Relaxed structures: Fe11Si

Films of Fe11Si with (010) faces were cut to different thicknesses. Each has the bulk's composition, and bare surfaces. The in-plane lattice was held at the bulk's, and all atoms relaxed.

The (010) surface of Fe11Si (Cmmm), 5.9 Å film, spin-polarized, relaxed in PBEsol:
12
Lattice="5.5764 0 0 0 3.9297 0 0 0 16.9644" pbc="T T F"
Fe 0 0 6.486
Fe 1.391 1.965 6.507
Fe 4.185 1.965 6.507
Fe 2.788 0 6.571
Fe 1.379 0 8.482
Fe 4.198 0 8.482
Fe 0 1.965 8.482
Si 2.788 1.965 8.482
Fe 2.788 0 10.394
Fe 0 0 10.479
Fe 1.391 1.965 10.457
Fe 4.185 1.965 10.457

The (010) surface of Fe11Si (Cmmm), 5.9 Å film, spin-polarized, relaxed in r2SCAN:
12
Lattice="5.6806 0 0 0 4.026 0 0 0 16.9644" pbc="T T F"
Fe 0 0 6.441
Fe 1.408 2.013 6.451
Fe 4.273 2.013 6.451
Fe 2.84 0 6.559
Fe 1.404 0 8.482
Fe 4.277 0 8.482
Fe 0 2.013 8.482
Si 2.84 2.013 8.482
Fe 2.84 0 10.405
Fe 0 0 10.524
Fe 1.408 2.013 10.514
Fe 4.273 2.013 10.514

The (010) surface of Fe11Si (Cmmm), 11.8 Å film, spin-polarized, relaxed in PBEsol:
24
Lattice="5.5764 0 0 0 3.9297 0 0 0 22.868" pbc="T T F"
Fe 0 0 6.524
Fe 1.394 1.965 6.507
Fe 4.182 1.965 6.507
Fe 2.788 0 6.609
Fe 1.386 0 8.479
Fe 4.19 0 8.479
Fe 0 1.965 8.473
Si 2.788 1.965 8.499
Fe 2.788 0 10.431
Fe 0 0 10.45
Fe 1.393 1.965 10.465
Fe 4.184 1.965 10.465
Fe 1.393 0 12.403
Fe 4.184 0 12.403
Fe 0 1.965 12.418
Fe 2.788 1.965 12.437
Fe 0 0 14.395
Si 2.788 0 14.369
Fe 1.386 1.965 14.389
Fe 4.19 1.965 14.389
Fe 0 1.965 16.344
Fe 2.788 1.965 16.259
Fe 1.394 0 16.361
Fe 4.182 0 16.361

The (010) surface of Fe11Si (Cmmm), 11.8 Å film, spin-polarized, relaxed in r2SCAN:
24
Lattice="5.6806 0 0 0 4.026 0 0 0 22.868" pbc="T T F"
Fe 0 0 6.363
Fe 1.414 2.013 6.388
Fe 4.267 2.013 6.388
Fe 2.84 0 6.465
Fe 1.405 0 8.389
Fe 4.276 0 8.389
Fe 0 2.013 8.389
Si 2.84 2.013 8.44
Fe 0 0 10.417
Fe 2.84 0 10.386
Fe 1.419 2.013 10.436
Fe 4.262 2.013 10.436
Fe 1.419 0 12.432
Fe 4.262 0 12.432
Fe 0 2.013 12.451
Fe 2.84 2.013 12.482
Si 2.84 0 14.428
Fe 0 0 14.479
Fe 1.405 2.013 14.479
Fe 4.276 2.013 14.479
Fe 2.84 2.013 16.403
Fe 1.414 0 16.48
Fe 4.267 0 16.48
Fe 0 2.013 16.505

The (010) surface of Fe11Si (Cmmm), 17.7 Å film, spin-polarized, relaxed in PBEsol:
36
Lattice="5.5764 0 0 0 3.9297 0 0 0 28.7716" pbc="T T F"
Fe 0 0 6.528
Fe 1.395 1.965 6.506
Fe 4.182 1.965 6.506
Fe 2.788 0 6.613
Fe 1.386 0 8.482
Fe 4.19 0 8.482
Fe 0 1.965 8.472
Si 2.788 1.965 8.496
Fe 2.788 0 10.432
Fe 0 0 10.451
Fe 1.395 1.965 10.465
Fe 4.182 1.965 10.465
Fe 1.391 0 12.403
Fe 4.185 0 12.403
Fe 0 1.965 12.423
Fe 2.788 1.965 12.442
Fe 0 0 14.386
Si 2.788 0 14.386
Fe 1.389 1.965 14.386
Fe 4.187 1.965 14.386
Fe 0 1.965 16.349
Fe 2.788 1.965 16.329
Fe 1.391 0 16.369
Fe 4.185 0 16.369
Fe 0 0 18.32
Fe 2.788 0 18.34
Fe 1.395 1.965 18.306
Fe 4.182 1.965 18.306
Fe 1.386 0 20.289
Fe 4.19 0 20.289
Fe 0 1.965 20.3
Si 2.788 1.965 20.275
Fe 0 0 22.244
Fe 2.788 0 22.159
Fe 1.395 1.965 22.265
Fe 4.182 1.965 22.265

The (010) surface of Fe11Si (Cmmm), 17.7 Å film, spin-polarized, relaxed in r2SCAN:
36
Lattice="5.6806 0 0 0 4.026 0 0 0 28.7716" pbc="T T F"
Fe 0 0 6.279
Fe 1.415 2.013 6.306
Fe 4.266 2.013 6.306
Fe 2.84 0 6.378
Fe 1.405 0 8.304
Fe 4.276 0 8.304
Fe 0 2.013 8.309
Si 2.84 2.013 8.365
Fe 0 0 10.337
Fe 2.84 0 10.301
Fe 1.42 2.013 10.355
Fe 4.26 2.013 10.355
Fe 1.427 0 12.358
Fe 4.253 0 12.358
Fe 0 2.013 12.367
Fe 2.84 2.013 12.394
Fe 0 0 14.386
Si 2.84 0 14.386
Fe 1.406 2.013 14.386
Fe 4.274 2.013 14.386
Fe 1.427 0 16.414
Fe 4.253 0 16.414
Fe 0 2.013 16.404
Fe 2.84 2.013 16.378
Fe 0 0 18.434
Fe 1.42 2.013 18.416
Fe 4.26 2.013 18.416
Fe 2.84 0 18.47
Si 2.84 2.013 20.407
Fe 1.405 0 20.468
Fe 4.276 0 20.468
Fe 0 2.013 20.463
Fe 2.84 0 22.394
Fe 0 0 22.493
Fe 1.415 2.013 22.465
Fe 4.266 2.013 22.465
